Relaxed structures: Fm-3m Pt(110) on Pm-3m SrTiO3(110)

2 cells of Pt(110) on 1 of SrTiO3(110), with [001] along [001]; the film is strained by −0.9% and −0.9% in the plane and +1.6% along its normal. The learned potential PET-MAD placed the film on the substrate, for up to three pairs of terminations. DFT then relaxed up to 6 Å on each side of the interface, with the rest of the substrate held and the rest of the film rigid, and the same atoms of each slab alone.

The interface (O21Pt18Sr7Ti7), relaxed in r2SCAN+rVV10:
53
Lattice="3.902 0 0 0 5.5182 0 0 0 44.8" pbc="T T F"
O 1.954 4.438 6.662
O 0.002 2.602 7.568
Sr 0.001 0.075 7.744
Ti 1.952 3.034 7.691
O 1.952 1.203 8.981
O 1.95 3.964 9.241
Ti 1.953 0.065 10.468
Sr 0.001 2.793 10.515
O 0 5.502 10.476
O 1.951 1.38 11.861
O 1.951 4.139 11.861
Sr 0 0 13.241
O 0 2.759 13.241
Ti 1.951 2.759 13.241
O 1.951 1.38 14.62
O 1.951 4.139 14.62
O 0 0 16
Ti 1.951 0 16
Sr 0 2.759 16
O 1.951 1.38 17.38
O 1.951 4.139 17.38
Sr 0 0 18.759
O 0 2.759 18.759
Ti 1.951 2.759 18.759
O 1.951 4.179 20.066
O 1.95 1.412 20.207
Ti 1.954 0.005 21.532
Sr 3.9 2.753 21.467
O 3.901 5.489 21.521
O 1.95 3.892 22.684
O 1.952 1.151 23.063
O 0.004 2.632 24.239
Ti 1.933 2.845 24.192
Sr 3.899 0.091 24.37
O 1.952 4.418 25.175
Pt 1.935 1.704 27.02
Pt 1.933 4.439 27.153
Pt 3.884 0.349 28.332
Pt 3.885 3.042 28.369
Pt 1.933 1.694 29.826
Pt 1.932 4.459 29.77
Pt 3.883 0.312 31.205
Pt 3.883 3.08 31.216
Pt 1.931 1.694 32.621
Pt 1.931 4.453 32.621
Pt 3.882 0.313 34.006
Pt 3.882 3.073 34.006
Pt 1.932 1.693 35.416
Pt 1.932 4.452 35.416
Pt 3.886 0.311 36.917
Pt 3.886 3.07 36.917
Pt 1.937 1.69 38.13
Pt 1.937 4.449 38.13

The strained slab of Fm-3m Pt(110) alone (Pt18), relaxed in r2SCAN+rVV10:
18
Lattice="3.902 0 0 0 5.5182 0 0 0 25.6" pbc="T T F"
Pt 1.929 1.68 7.324
Pt 1.929 4.439 7.324
Pt 3.879 0.301 8.54
Pt 3.879 3.06 8.54
Pt 1.927 1.681 10.03
Pt 1.927 4.44 10.03
Pt 3.877 0.302 11.408
Pt 3.877 3.061 11.408
Pt 1.926 1.682 12.808
Pt 1.926 4.441 12.808
Pt 3.876 0.302 14.193
Pt 3.876 3.061 14.193
Pt 1.926 1.681 15.603
Pt 1.926 4.44 15.603
Pt 3.881 0.3 17.103
Pt 3.881 3.059 17.103
Pt 1.931 1.678 18.317
Pt 1.931 4.437 18.317
